Relaxed structures from a DFT study of Si on Al's site next to interstitial H in Al2O3 (C2/m)

They can include metastable forms and reference structures, such as a clean host or a free molecule. Learned potentials proposed many of the starting structures, and made any amorphous part.

A periodic cell (Al75HO114Si, charge +2), relaxed in HSE06:
191
Lattice="1.3653 11.6324 -5.4461 -10.4372 5.8162 -5.4461 3.1706 7.2702 10.8922" pbc="T T T"
Al -8.41 14.55 -9.274
Al -8.402 17.454 -9.28
O -7.971 11.651 -7.705
O -8.017 14.54 -7.563
O -8.001 17.456 -7.575
Al -5.151 13.098 -7.032
Al -5.201 15.995 -7.043
O -4.3 11.536 -6.782
O -4.251 14.543 -6.751
Al -8.354 10.107 -6.401
Al -8.358 13.175 -6.367
Al -2.407 14.545 -6.435
Al -8.325 16.024 -6.441
O -6.43 10.218 -5.985
O -0.571 11.631 -5.815
O -6.496 13.059 -5.847
O -6.496 15.986 -5.801
O -6.496 18.904 -5.804
O -8.45 8.749 -5.072
O -2.577 10.179 -5.093
O -8.457 11.614 -5.142
O -2.58 13.069 -5.092
O -8.48 14.54 -5.061
O -2.575 15.99 -5.075
Al -6.649 20.363 -4.458
Al -6.655 5.79 -4.438
Al -6.64 8.664 -4.406
Al -0.733 10.182 -4.442
Al -6.626 11.674 -4.446
Al -0.734 13.089 -4.45
Al -6.642 14.577 -4.426
Al -6.653 17.462 -4.445
O -4.809 8.724 -4.155
O -4.797 11.639 -4.161
O 1.1 10.184 -4.121
O 1.106 13.092 -4.133
O -4.806 14.54 -4.124
O -4.812 17.45 -4.112
Al -3.882 7.263 -3.831
Al -3.868 10.178 -3.837
Al -3.859 13.091 -3.831
Al -3.87 15.999 -3.831
O -6.927 10.184 -3.376
O -6.973 4.34 -3.303
O -6.968 7.247 -3.3
O -1.072 8.729 -3.32
O -1.056 11.635 -3.321
O -6.961 13.098 -3.327
O -1.055 14.54 -3.323
O -6.967 16.011 -3.304
O -6.982 18.913 -3.323
O -6.96 21.812 -3.318
O -3.476 4.359 -2.128
O -3.478 7.268 -2.131
O -3.478 10.177 -2.136
O -3.472 13.085 -2.13
O -3.472 15.996 -2.119
O -3.459 18.897 -2.122
Al -0.69 5.82 -1.62
Al -6.563 7.265 -1.59
Al -0.664 8.724 -1.615
Al -6.566 10.183 -1.634
Al -0.661 11.632 -1.61
Al -6.565 13.095 -1.608
Al -0.659 14.538 -1.616
Al -6.571 16.005 -1.596
Al -0.663 17.447 -1.604
Al -6.585 18.907 -1.627
Al -6.547 21.81 -1.614
O 0.295 4.383 -1.36
O -5.63 5.811 -1.312
O 0.29 7.255 -1.348
O -5.633 8.728 -1.342
O 0.276 10.175 -1.324
O -5.631 11.636 -1.345
O 0.276 13.086 -1.326
O -5.63 14.551 -1.319
O 0.272 15.994 -1.319
O -5.636 17.464 -1.304
O -5.626 20.344 -1.312
Al -3.792 5.815 -0.991
Al -3.789 8.723 -0.996
Al -3.789 11.628 -0.998
Al 2.114 13.095 -0.993
Al -3.791 14.532 -0.999
Al -3.792 17.443 -1.002
Al -3.783 20.36 -1.013
O -1.949 2.905 -0.374
O -1.958 5.813 -0.366
O -1.953 8.717 -0.371
O -7.853 10.181 -0.379
O -1.958 11.633 -0.369
O -7.86 13.09 -0.369
O -1.957 14.547 -0.369
O -1.952 17.449 -0.317
O -3.945 7.268 0.365
O -3.944 10.176 0.359
O 1.954 11.633 0.364
O -3.944 13.093 0.361
O 1.952 14.551 0.363
O -3.939 16.017 0.39
O -3.939 18.887 0.374
O -3.942 21.79 0.378
Al -2.113 4.365 0.997
Al -2.115 7.271 0.994
Al -2.115 10.179 0.992
Al -8.008 11.632 0.989
Al -2.115 13.075 0.99
Al -2.109 15.961 0.966
Al -2.086 18.919 0.959
O -0.258 4.363 1.294
O -0.259 7.267 1.298
O -6.173 8.72 1.324
O -0.277 10.185 1.319
O -6.171 11.629 1.317
O -0.279 13.094 1.318
O -6.182 14.531 1.323
O -0.29 16.009 1.337
O -6.219 17.421 1.315
O -0.28 18.893 1.34
O -6.21 20.387 1.308
Al -5.356 18.901 1.422
Al 0.664 2.911 1.618
Al 0.671 5.815 1.594
Al -5.234 7.269 1.614
Al 0.644 8.733 1.624
Al -5.236 10.175 1.604
Al 0.657 11.64 1.608
Al -5.237 13.08 1.605
Al 0.655 14.547 1.601
Al -5.255 15.98 1.609
Al 0.681 17.447 1.602
O -2.42 5.816 2.134
O -2.419 8.723 2.128
O -2.431 11.635 2.129
O -2.429 14.552 2.126
O -2.455 20.301 2.173
O -2.432 17.472 2.252
H -3.851 19.032 3.033
O 1.074 2.914 3.314
O 1.073 5.817 3.299
O 1.052 8.726 3.321
O -4.832 10.174 3.315
O 1.045 11.642 3.318
O -4.824 13.084 3.313
O 1.016 14.564 3.319
O -4.849 15.996 3.316
O 1.057 17.448 3.316
O 1.018 20.336 3.327
Al -2.024 8.726 3.834
Al -2.033 11.636 3.835
Al -2.056 14.541 3.828
Si -1.994 17.444 3.828
O -1.097 7.269 4.134
O -1.102 10.183 4.134
O -6.977 11.63 4.127
O -1.112 13.106 4.129
O -6.98 14.549 4.125
O -1.153 16.078 4.1
Al 0.753 4.366 4.447
Al 0.749 7.269 4.447
Al 0.737 10.18 4.448
Al -5.144 11.627 4.447
Al 0.729 13.092 4.444
Al -5.148 14.517 4.444
Al 0.791 16.007 4.456
Al 0.806 18.89 4.465
O -3.32 8.715 5.097
O 2.562 10.183 5.082
O -3.325 11.627 5.089
O 2.564 13.098 5.076
O -3.323 14.559 5.088
O 2.587 16 5.073
O 0.595 5.816 5.802
O 0.584 8.72 5.814
O 0.567 11.637 5.812
O -5.302 13.09 5.812
O 0.567 14.565 5.797
Al 2.412 8.717 6.439
Al -3.49 10.173 6.448
Al 2.373 11.619 6.435
Al 2.388 14.553 6.432
O -1.66 10.161 6.787
O -1.651 13.081 6.772
Al -0.7 8.718 7.056
Al -0.723 11.623 7.063
O 2.106 7.266 7.578
O 2.087 10.171 7.579
O 2.096 13.092 7.564
Al 2.531 7.27 9.277
Al 2.513 10.181 9.275

A periodic cell (Al75HO114Si), relaxed in HSE06:
191
Lattice="1.3653 11.6324 -5.4461 -10.4372 5.8162 -5.4461 3.1706 7.2702 10.8922" pbc="T T T"
Al -8.404 17.45 -9.28
O -8.183 11.63 -7.569
O -8.014 14.528 -7.572
O -8.009 17.446 -7.574
Al -5.253 12.95 -7.074
Al -5.193 15.931 -7.055
O -4.293 14.446 -6.771
O -4.131 11.547 -6.735
Al -8.368 10.17 -6.437
Al -8.351 13.089 -6.425
Al -2.45 14.511 -6.437
Al -8.322 15.99 -6.44
O -6.449 10.109 -5.826
O -0.561 11.628 -5.804
O -6.515 13.104 -5.763
O -6.494 15.985 -5.811
O -6.489 18.896 -5.811
O -8.48 8.732 -5.083
O -2.552 10.168 -5.07
O -8.478 11.608 -5.067
O -2.567 13.074 -5.073
O -8.497 14.542 -5.075
O -2.592 15.983 -5.076
Al -6.636 8.711 -4.456
Al -6.654 14.538 -4.451
Al -6.651 17.445 -4.454
Al -6.645 20.354 -4.455
Al -6.646 5.812 -4.45
Al -0.733 10.172 -4.438
Al -6.66 11.653 -4.425
Al -0.743 13.091 -4.443
O -4.798 8.716 -4.13
O 1.103 10.177 -4.12
O -4.813 11.634 -4.136
O 1.098 13.088 -4.122
O -4.811 14.541 -4.113
O -4.813 17.449 -4.117
Al -3.874 7.264 -3.826
Al -3.872 10.177 -3.849
Al -3.873 13.087 -3.842
Al -3.879 15.995 -3.827
O -6.955 4.356 -3.319
O -6.957 7.264 -3.317
O -1.061 8.723 -3.313
O -6.948 10.174 -3.328
O -1.051 11.632 -3.314
O -6.975 13.091 -3.294
O -1.062 14.541 -3.313
O -6.968 15.995 -3.316
O -6.971 18.904 -3.317
O -6.956 21.806 -3.32
O -3.493 4.341 -2.12
O -3.481 7.256 -2.121
O -3.483 10.174 -2.137
O -3.479 13.084 -2.132
O -3.476 15.997 -2.121
O -3.481 18.899 -2.12
Al -0.666 5.817 -1.613
Al -6.56 7.242 -1.609
Al -0.674 8.732 -1.606
Al -6.559 10.167 -1.616
Al -0.657 11.636 -1.607
Al -6.56 13.086 -1.597
Al -0.653 14.545 -1.612
Al -6.567 15.995 -1.611
Al -0.661 17.456 -1.613
Al -6.565 18.904 -1.613
Al -6.563 21.809 -1.611
O 0.234 4.344 -1.306
O -5.637 5.778 -1.318
O 0.244 7.281 -1.294
O -5.632 8.707 -1.324
O 0.272 10.18 -1.32
O -5.629 11.627 -1.323
O 0.278 13.09 -1.321
O -5.628 14.545 -1.314
O 0.276 16.002 -1.325
O -5.632 17.45 -1.319
O -5.624 20.354 -1.324
Al -3.799 5.799 -0.988
Al -3.794 8.719 -0.996
Al -3.788 11.629 -1
Al 2.119 13.085 -0.995
Al -3.788 14.539 -0.996
Al -3.792 17.447 -0.984
Al -3.784 20.363 -0.998
O -1.97 2.899 -0.358
O -1.967 5.809 -0.366
O -1.969 8.728 -0.366
O -7.853 10.177 -0.37
O -1.958 11.634 -0.369
O -7.859 13.091 -0.364
O -1.952 14.541 -0.372
O -1.952 17.452 -0.36
O -3.952 7.265 0.37
O -3.949 10.182 0.363
O 1.956 11.63 0.366
O -3.943 13.092 0.365
O 1.963 14.538 0.365
O -3.936 16.001 0.376
O -3.943 18.89 0.392
O -3.939 21.812 0.358
Al -2.121 4.358 0.991
Al -2.121 7.267 0.991
Al -2.12 10.182 0.994
Al -8.013 11.632 0.993
Al -2.112 13.086 0.996
Al -2.085 15.97 0.973
Al -2.099 18.917 0.97
O -0.279 4.36 1.328
O -0.28 7.266 1.328
O -6.172 8.722 1.322
O -0.28 10.182 1.32
O -6.174 11.635 1.318
O -0.27 13.088 1.315
O -6.179 14.541 1.318
O -0.251 15.991 1.302
O -6.192 17.44 1.3
O -0.263 18.896 1.324
O -6.181 20.371 1.301
Al 0.664 2.911 1.611
Al 0.654 5.813 1.617
Al -5.24 7.268 1.618
Al 0.65 8.725 1.612
Al -5.242 10.18 1.607
Al 0.66 11.632 1.607
Al -5.24 13.089 1.608
Al 0.668 14.538 1.605
Al -5.247 15.996 1.604
Al 0.676 17.444 1.613
Al -5.28 18.904 1.6
Al -5.228 21.809 1.609
O -2.434 5.815 2.129
O -2.428 8.727 2.123
O -2.425 11.641 2.128
O -2.413 14.547 2.122
O -2.337 17.393 2.139
O -2.377 20.381 2.078
O 1.066 2.91 3.317
O 1.063 5.819 3.319
O 1.049 8.734 3.317
O -4.838 10.182 3.311
O 1.042 11.655 3.317
O -4.843 13.092 3.315
O 1.001 14.581 3.326
O -4.85 16.004 3.311
O 1.127 17.44 3.307
O 1.091 20.345 3.316
H -3.01 18.829 3.537
Al -2.019 8.742 3.825
Al -2.022 11.675 3.834
Al -2.037 14.633 3.83
Si -2.116 17.647 3.794
O -1.093 7.28 4.122
O -1.097 10.206 4.117
O -6.987 11.627 4.123
O -1.112 13.153 4.126
O -6.995 14.545 4.121
O -1.2 16.195 4.085
Al 0.74 10.191 4.448
Al -5.148 11.633 4.449
Al -5.154 14.544 4.45
Al 0.753 4.365 4.452
Al 0.748 7.276 4.452
Al 0.729 13.111 4.451
Al 0.736 16.039 4.455
Al 0.831 18.889 4.454
O -3.319 8.722 5.054
O 2.569 10.185 5.072
O -3.317 11.641 5.077
O 2.566 13.104 5.068
O -3.323 14.548 5.079
O 2.583 15.992 5.081
O 0.598 5.817 5.809
O 0.589 8.726 5.809
O 0.585 11.649 5.809
O -5.308 13.09 5.811
O 0.57 14.568 5.801
Al 2.416 8.725 6.437
Al -3.461 10.188 6.428
Al 2.409 11.635 6.433
Al 2.417 14.553 6.429
O -1.621 10.179 6.753
O -1.636 13.083 6.771
Al -0.7 8.723 7.061
Al -0.701 11.631 7.062
O 2.116 7.27 7.574
O 2.096 10.179 7.568
O 2.107 13.095 7.568
Al 2.526 7.267 9.276
Al 2.478 10.167 9.279

A periodic cell (Al75HO114Si, charge +2), relaxed in DD-r2SCAN (33.2% exact exchange):
191
Lattice="1.3586 11.5454 -5.41 -10.3475 5.7727 -5.41 3.1359 7.2159 10.82" pbc="T T T"
Al -8.332 14.44 -9.212
Al -8.324 17.322 -9.217
O -7.896 11.564 -7.651
O -7.942 14.429 -7.513
O -7.925 17.324 -7.524
Al -5.102 13.001 -6.981
Al -5.156 15.876 -6.996
O -4.259 11.449 -6.736
O -4.209 14.437 -6.707
Al -8.278 10.032 -6.359
Al -2.38 14.437 -6.391
Al -8.251 15.902 -6.397
Al -8.284 13.074 -6.325
O -6.371 10.138 -5.94
O -0.561 11.543 -5.773
O -6.436 12.96 -5.806
O -6.437 15.866 -5.76
O -6.437 18.761 -5.763
O -2.554 10.102 -5.06
O -8.384 11.526 -5.109
O -2.557 12.971 -5.059
O -8.378 8.682 -5.04
O -8.408 14.43 -5.029
O -2.551 15.87 -5.042
Al -6.598 5.746 -4.408
Al -6.583 8.6 -4.378
Al -0.726 10.105 -4.412
Al -6.57 11.585 -4.416
Al -0.727 12.99 -4.419
Al -6.586 14.467 -4.396
Al -6.597 17.33 -4.415
Al -6.592 20.21 -4.427
O -4.767 8.659 -4.124
O 1.092 10.107 -4.091
O -4.755 11.55 -4.13
O 1.099 12.992 -4.103
O -4.765 14.43 -4.093
O -4.77 17.318 -4.082
Al -3.844 7.208 -3.804
Al -3.829 10.101 -3.809
Al -3.821 12.992 -3.804
Al -3.832 15.878 -3.804
O -6.873 10.107 -3.352
O -6.918 4.307 -3.279
O -6.912 7.193 -3.278
O -1.066 8.663 -3.296
O -1.05 11.547 -3.297
O -6.906 12.999 -3.304
O -1.048 14.43 -3.3
O -6.912 15.89 -3.281
O -6.927 18.77 -3.299
O -6.906 21.648 -3.294
O -3.44 4.326 -2.113
O -3.444 7.213 -2.115
O -3.443 10.1 -2.12
O -3.437 12.986 -2.114
O -3.437 15.875 -2.104
O -3.426 18.754 -2.105
Al -0.687 5.775 -1.609
Al -6.512 7.211 -1.579
Al -0.662 8.658 -1.603
Al -6.515 10.106 -1.622
Al -0.658 11.544 -1.598
Al -6.513 12.996 -1.596
Al -0.656 14.428 -1.604
Al -6.52 15.884 -1.585
Al -0.66 17.315 -1.592
Al -6.534 18.764 -1.615
Al -6.496 21.646 -1.602
O 0.294 4.349 -1.352
O -5.582 5.767 -1.304
O 0.289 7.2 -1.34
O -5.585 8.662 -1.333
O 0.275 10.097 -1.316
O -5.583 11.548 -1.336
O 0.276 12.987 -1.318
O -5.582 14.441 -1.311
O 0.271 15.873 -1.311
O -5.589 17.332 -1.295
O -5.579 20.191 -1.303
Al -3.759 5.771 -0.982
Al -3.756 8.657 -0.986
Al -3.756 11.54 -0.988
Al 2.098 12.995 -0.985
Al -3.758 14.422 -0.989
Al -3.76 17.311 -0.992
Al -3.751 20.207 -1.003
O -1.931 2.883 -0.368
O -1.94 5.769 -0.36
O -1.936 8.651 -0.364
O -7.788 10.104 -0.373
O -1.941 11.545 -0.362
O -7.794 12.99 -0.363
O -1.94 14.437 -0.362
O -1.935 17.318 -0.311
O -3.915 7.213 0.363
O -3.914 10.099 0.356
O 1.936 11.544 0.361
O -3.914 12.994 0.359
O 1.934 14.441 0.359
O -3.909 15.895 0.387
O -3.91 18.744 0.374
O -3.912 21.626 0.375
Al -2.097 4.332 0.992
Al -2.099 7.215 0.989
Al -2.1 10.101 0.987
Al -7.945 11.543 0.983
Al -2.1 12.977 0.985
Al -2.094 15.841 0.963
Al -2.072 18.775 0.955
O -0.258 4.329 1.288
O -0.259 7.211 1.293
O -6.125 8.654 1.32
O -0.277 10.107 1.313
O -6.123 11.541 1.312
O -0.279 12.995 1.313
O -6.134 14.421 1.318
O -0.289 15.888 1.332
O -6.172 17.288 1.31
O -0.28 18.751 1.336
O -6.162 20.233 1.303
Al -5.314 18.758 1.417
Al 0.66 2.887 1.607
Al 0.668 5.77 1.585
Al -5.19 7.214 1.605
Al 0.641 8.666 1.614
Al -5.192 10.097 1.595
Al 0.653 11.551 1.598
Al -5.193 12.981 1.596
Al 0.652 14.437 1.592
Al -5.211 15.859 1.599
Al 0.677 17.316 1.592
O -2.407 5.771 2.122
O -2.406 8.656 2.116
O -2.418 11.546 2.117
O -2.415 14.442 2.115
O -2.415 17.339 2.24
O -2.441 20.147 2.163
H -3.821 18.904 3.007
O 1.067 2.891 3.293
O 1.065 5.771 3.278
O 1.046 8.659 3.299
O -4.792 10.096 3.295
O 1.038 11.553 3.297
O -4.783 12.985 3.292
O 1.01 14.453 3.298
O -4.807 15.876 3.295
O 1.048 17.316 3.295
O 1.012 20.183 3.306
Al -2.015 8.659 3.811
Al -2.023 11.546 3.812
Al -2.044 14.429 3.805
Si -1.98 17.311 3.805
O -1.091 7.212 4.106
O -1.096 10.104 4.106
O -6.923 11.542 4.1
O -1.105 13.005 4.101
O -6.925 14.439 4.097
O -1.144 15.955 4.074
Al 0.743 4.332 4.419
Al 0.74 7.213 4.419
Al 0.728 10.102 4.42
Al -5.105 11.539 4.419
Al 0.721 12.991 4.416
Al -5.108 14.408 4.417
Al 0.78 15.885 4.428
Al 0.795 18.748 4.437
O 2.54 12.998 5.046
O 2.561 15.879 5.043
O -3.297 8.648 5.068
O 2.538 10.105 5.052
O -3.301 11.538 5.059
O -3.298 14.449 5.057
O 0.584 5.771 5.762
O 0.573 8.653 5.774
O 0.556 11.548 5.773
O -5.265 12.991 5.772
O 0.556 14.454 5.758
Al 2.385 8.65 6.397
Al -3.468 10.095 6.407
Al 2.346 11.531 6.393
Al 2.361 14.443 6.39
O -1.653 10.084 6.746
O -1.644 12.983 6.73
Al -0.697 8.652 7.011
Al -0.72 11.535 7.017
O 2.077 7.21 7.53
O 2.058 10.093 7.53
O 2.067 12.993 7.515
Al 2.499 7.214 9.217
Al 2.482 10.104 9.214

A periodic cell (Al75HO114Si), relaxed in DD-r2SCAN (33.2% exact exchange):
191
Lattice="1.3586 11.5454 -5.41 -10.3475 5.7727 -5.41 3.1359 7.2159 10.82" pbc="T T T"
Al -8.324 17.318 -9.218
O -8.109 11.542 -7.519
O -7.938 14.419 -7.522
O -7.932 17.315 -7.523
Al -5.205 12.853 -7.026
Al -5.147 15.811 -7.007
O -4.089 11.46 -6.691
O -4.25 14.338 -6.727
Al -8.293 10.093 -6.393
Al -8.276 12.99 -6.382
Al -2.422 14.403 -6.393
Al -8.247 15.87 -6.396
O -6.389 10.033 -5.788
O -0.549 11.541 -5.762
O -6.434 15.865 -5.77
O -6.43 18.754 -5.77
O -6.454 13.005 -5.723
O -8.406 8.666 -5.051
O -2.527 10.092 -5.038
O -8.404 11.521 -5.035
O -2.541 12.975 -5.041
O -8.423 14.433 -5.043
O -2.567 15.862 -5.044
Al -6.588 5.768 -4.42
Al -6.578 8.645 -4.427
Al -0.723 10.095 -4.409
Al -6.602 11.565 -4.396
Al -0.733 12.992 -4.413
Al -6.596 14.428 -4.421
Al -6.593 17.313 -4.424
Al -6.587 20.201 -4.426
O -4.756 8.65 -4.1
O 1.098 10.1 -4.091
O -4.77 11.545 -4.107
O 1.093 12.99 -4.092
O -4.768 14.431 -4.083
O -4.771 17.318 -4.087
Al -3.835 7.21 -3.8
Al -3.833 10.101 -3.823
Al -3.834 12.988 -3.816
Al -3.841 15.874 -3.801
O -6.899 4.323 -3.296
O -6.901 7.209 -3.295
O -1.053 8.657 -3.29
O -6.892 10.097 -3.305
O -1.043 11.544 -3.291
O -6.919 12.993 -3.272
O -1.054 14.431 -3.289
O -6.912 15.875 -3.293
O -6.915 18.762 -3.294
O -6.9 21.642 -3.297
O -3.456 4.308 -2.106
O -3.446 7.202 -2.107
O -3.447 10.097 -2.122
O -3.444 12.985 -2.118
O -3.44 15.876 -2.106
O -3.446 18.757 -2.105
Al -0.662 5.773 -1.601
Al -6.507 7.187 -1.598
Al -0.669 8.666 -1.594
Al -6.507 10.09 -1.605
Al -0.653 11.548 -1.596
Al -6.506 12.988 -1.586
Al -0.648 14.435 -1.601
Al -6.514 15.875 -1.6
Al -0.656 17.325 -1.601
Al -6.512 18.761 -1.601
Al -6.511 21.645 -1.599
O 0.234 4.311 -1.297
O -5.588 5.733 -1.311
O 0.244 7.226 -1.286
O -5.583 8.641 -1.317
O 0.273 10.103 -1.313
O -5.58 11.539 -1.315
O 0.279 12.991 -1.313
O -5.579 14.435 -1.306
O 0.277 15.881 -1.317
O -5.583 17.318 -1.311
O -5.576 20.201 -1.316
Al -3.765 5.755 -0.98
Al -3.76 8.653 -0.988
Al -3.754 11.541 -0.993
Al 2.105 12.986 -0.988
Al -3.754 14.429 -0.988
Al -3.757 17.316 -0.976
Al -3.75 20.21 -0.99
O -1.951 2.876 -0.353
O -1.948 5.765 -0.361
O -1.95 8.662 -0.361
O -7.786 10.1 -0.365
O -1.94 11.546 -0.364
O -7.792 12.992 -0.359
O -1.933 14.431 -0.367
O -1.934 17.321 -0.354
O -3.92 7.21 0.366
O -3.917 10.105 0.359
O 1.94 11.542 0.362
O -3.912 12.994 0.361
O 1.947 14.428 0.36
O -3.904 15.881 0.373
O -3.911 18.748 0.389
O -3.907 21.648 0.354
Al -2.104 4.324 0.985
Al -2.104 7.212 0.985
Al -2.103 10.104 0.987
Al -7.949 11.544 0.987
Al -2.096 12.987 0.99
Al -2.069 15.85 0.968
Al -2.082 18.774 0.964
O -0.278 4.327 1.322
O -0.279 7.211 1.322
O -6.123 8.656 1.316
O -0.279 10.104 1.313
O -6.124 11.547 1.311
O -0.269 12.989 1.308
O -6.129 14.431 1.311
O -0.25 15.87 1.296
O -6.143 17.309 1.293
O -0.261 18.754 1.318
O -6.133 20.218 1.295
Al 0.661 2.888 1.601
Al 0.651 5.769 1.607
Al -5.195 7.213 1.608
Al 0.647 8.659 1.602
Al -5.196 10.102 1.598
Al 0.657 11.544 1.597
Al -5.194 12.99 1.598
Al 0.666 14.429 1.595
Al -5.202 15.875 1.593
Al 0.673 17.312 1.603
Al -5.235 18.762 1.59
Al -5.182 21.644 1.599
O -2.419 5.77 2.116
O -2.414 8.66 2.11
O -2.411 11.553 2.115
O -2.398 14.437 2.11
O -2.322 17.261 2.128
O -2.362 20.228 2.066
O 1.06 2.887 3.295
O 1.057 5.775 3.297
O 1.043 8.668 3.295
O -4.796 10.105 3.29
O 1.036 11.566 3.295
O -4.8 12.993 3.293
O 0.997 14.471 3.304
O -4.807 15.883 3.289
O 1.119 17.309 3.286
O 1.085 20.193 3.294
H -2.981 18.689 3.517
Al -2.008 8.675 3.8
Al -2.011 11.587 3.809
Al -2.024 14.522 3.806
Si -2.101 17.514 3.771
O -1.085 7.224 4.094
O -1.09 10.129 4.089
O -6.931 11.539 4.094
O -1.104 13.053 4.097
O -6.939 14.436 4.092
O -1.19 16.072 4.058
Al 0.745 4.331 4.423
Al 0.74 7.221 4.423
Al 0.733 10.113 4.42
Al -5.107 11.545 4.42
Al 0.722 13.012 4.422
Al -5.113 14.434 4.421
Al 0.727 15.918 4.427
Al 0.823 18.747 4.426
O -3.294 8.655 5.024
O 2.546 10.108 5.041
O -3.292 11.553 5.046
O 2.543 13.005 5.037
O -3.297 14.439 5.048
O 2.559 15.872 5.05
O 0.588 5.772 5.769
O 0.579 8.659 5.769
O 0.575 11.561 5.769
O -5.269 12.991 5.771
O 0.56 14.458 5.761
Al 2.391 8.659 6.395
Al -3.438 10.111 6.386
Al 2.384 11.547 6.39
Al 2.391 14.443 6.387
O -1.613 10.103 6.71
O -1.628 12.984 6.728
Al -0.696 8.657 7.015
Al -0.697 11.543 7.016
O 2.089 7.215 7.525
O 2.069 10.102 7.518
O 2.08 12.996 7.519
Al 2.497 7.211 9.215
Al 2.448 10.09 9.218

A periodic cell (Al75HO114Si, charge +2), relaxed in r2SCAN:
191
Lattice="1.3651 11.64 -5.4524 -10.4439 5.82 -5.4524 3.1743 7.275 10.9047" pbc="T T T"
Al -8.416 14.558 -9.284
Al -8.408 17.464 -9.29
O -7.975 11.659 -7.711
O -8.019 14.547 -7.572
O -8.003 17.466 -7.584
Al -5.156 13.106 -7.037
Al -5.207 16.005 -7.05
O -4.302 11.543 -6.789
O -4.253 14.553 -6.759
Al -8.359 10.114 -6.409
Al -8.364 13.182 -6.375
Al -2.408 14.554 -6.442
Al -8.33 16.033 -6.449
O -6.435 10.222 -5.987
O -6.5 13.067 -5.851
O -0.572 11.637 -5.818
O -6.501 15.996 -5.805
O -6.5 18.915 -5.808
O -8.456 8.754 -5.079
O -2.58 10.185 -5.099
O -8.463 11.62 -5.148
O -2.584 13.077 -5.098
O -8.487 14.548 -5.067
O -2.578 15.999 -5.081
Al -0.737 13.096 -4.452
Al -6.654 20.375 -4.46
Al -6.66 5.793 -4.441
Al -6.646 8.669 -4.409
Al -0.736 10.188 -4.444
Al -6.632 11.68 -4.448
Al -6.648 14.585 -4.428
Al -6.659 17.472 -4.448
O -4.813 8.729 -4.157
O -4.801 11.645 -4.163
O 1.098 10.19 -4.123
O 1.104 13.099 -4.135
O -4.811 14.548 -4.126
O -4.817 17.46 -4.115
Al -3.883 7.266 -3.835
Al -3.869 10.184 -3.84
Al -3.861 13.099 -3.835
Al -3.872 16.008 -3.834
O -6.936 10.19 -3.377
O -6.982 4.342 -3.304
O -6.976 7.251 -3.302
O -1.077 8.734 -3.321
O -1.062 11.641 -3.322
O -6.97 13.106 -3.328
O -1.06 14.548 -3.325
O -6.976 16.02 -3.305
O -6.991 18.924 -3.324
O -6.969 21.825 -3.319
O -3.474 4.361 -2.131
O -3.477 7.272 -2.133
O -3.477 10.183 -2.138
O -3.47 13.092 -2.132
O -3.47 16.005 -2.121
O -3.458 18.908 -2.123
Al -0.693 5.823 -1.62
Al -6.569 7.269 -1.59
Al -0.667 8.729 -1.615
Al -6.572 10.188 -1.634
Al -0.664 11.638 -1.61
Al -6.571 13.102 -1.608
Al -0.661 14.546 -1.616
Al -6.577 16.014 -1.597
Al -0.665 17.457 -1.604
Al -6.591 18.918 -1.627
Al -6.553 21.824 -1.614
O 0.295 4.385 -1.361
O -5.633 5.814 -1.314
O 0.29 7.259 -1.35
O -5.636 8.733 -1.343
O 0.277 10.18 -1.325
O -5.634 11.643 -1.346
O 0.277 13.094 -1.327
O -5.632 14.559 -1.32
O 0.273 16.003 -1.321
O -5.639 17.474 -1.305
O -5.628 20.356 -1.313
Al -3.794 5.818 -0.992
Al -3.79 8.728 -0.997
Al -3.79 11.635 -0.999
Al 2.115 13.102 -0.994
Al -3.793 14.54 -1
Al -3.794 17.453 -1.002
Al -3.785 20.373 -1.014
O -1.949 2.906 -0.371
O -1.958 5.816 -0.363
O -1.954 8.721 -0.368
O -7.857 10.187 -0.376
O -1.959 11.639 -0.366
O -7.864 13.097 -0.366
O -1.958 14.555 -0.366
O -1.953 17.46 -0.314
O -3.948 7.272 0.366
O -3.947 10.182 0.359
O 1.954 11.639 0.364
O -3.947 13.1 0.362
O 1.952 14.559 0.363
O -3.942 16.026 0.391
O -3.942 18.898 0.375
O -3.945 21.803 0.378
Al -2.115 4.367 1.001
Al -2.117 7.274 0.998
Al -2.118 10.184 0.996
Al -8.013 11.638 0.993
Al -2.118 13.083 0.994
Al -2.111 15.97 0.971
Al -2.088 18.929 0.962
O -0.26 4.364 1.298
O -0.26 7.27 1.303
O -6.178 8.725 1.329
O -0.278 10.19 1.323
O -6.175 11.636 1.322
O -0.28 13.101 1.322
O -6.187 14.54 1.327
O -0.291 16.019 1.341
O -6.224 17.431 1.321
O -0.281 18.905 1.345
O -6.215 20.399 1.313
Al -5.358 18.913 1.427
Al 0.666 2.911 1.62
Al 0.673 5.818 1.598
Al -5.236 7.273 1.617
Al 0.647 8.737 1.626
Al -5.238 10.18 1.607
Al 0.659 11.646 1.611
Al -5.239 13.088 1.608
Al 0.657 14.555 1.604
Al -5.257 15.99 1.612
Al 0.683 17.457 1.605
O -2.425 5.818 2.139
O -2.425 8.727 2.134
O -2.436 11.641 2.135
O -2.434 14.56 2.132
O -2.459 20.312 2.179
O -2.435 17.481 2.256
H -3.849 19.053 3.035
O 1.079 2.915 3.318
O 1.077 5.819 3.304
O 1.058 8.73 3.325
O -4.831 10.179 3.32
O 1.05 11.648 3.322
O -4.823 13.092 3.317
O 1.021 14.572 3.323
O -4.847 16.006 3.32
O 1.061 17.459 3.32
O 1.024 20.348 3.331
Al -2.027 8.73 3.84
Al -2.035 11.642 3.842
Al -2.058 14.548 3.835
Si -1.994 17.454 3.834
O -1.096 7.272 4.139
O -1.101 10.188 4.139
O -6.98 11.637 4.132
O -1.111 13.113 4.134
O -6.982 14.557 4.13
O -1.15 16.087 4.106
Al 0.731 13.098 4.449
Al -5.149 14.526 4.449
Al 0.754 4.367 4.452
Al 0.751 7.272 4.452
Al 0.739 10.185 4.453
Al -5.145 11.634 4.452
Al 0.793 16.016 4.461
Al 0.808 18.902 4.47
O -3.321 8.719 5.107
O 2.565 10.188 5.091
O -3.326 11.633 5.098
O 2.567 13.105 5.085
O -3.323 14.567 5.097
O 2.589 16.009 5.082
O 0.595 5.818 5.808
O 0.584 8.725 5.82
O 0.567 11.643 5.819
O -5.305 13.097 5.818
O 0.568 14.573 5.803
Al 2.413 8.722 6.45
Al 2.374 11.626 6.445
Al 2.389 14.561 6.442
Al -3.492 10.178 6.458
O -1.661 10.166 6.798
O -1.652 13.089 6.782
Al -0.698 8.723 7.065
Al -0.721 11.629 7.072
O 2.104 7.27 7.59
O 2.085 10.177 7.59
O 2.093 13.099 7.575
Al 2.532 7.274 9.29
Al 2.515 10.186 9.287
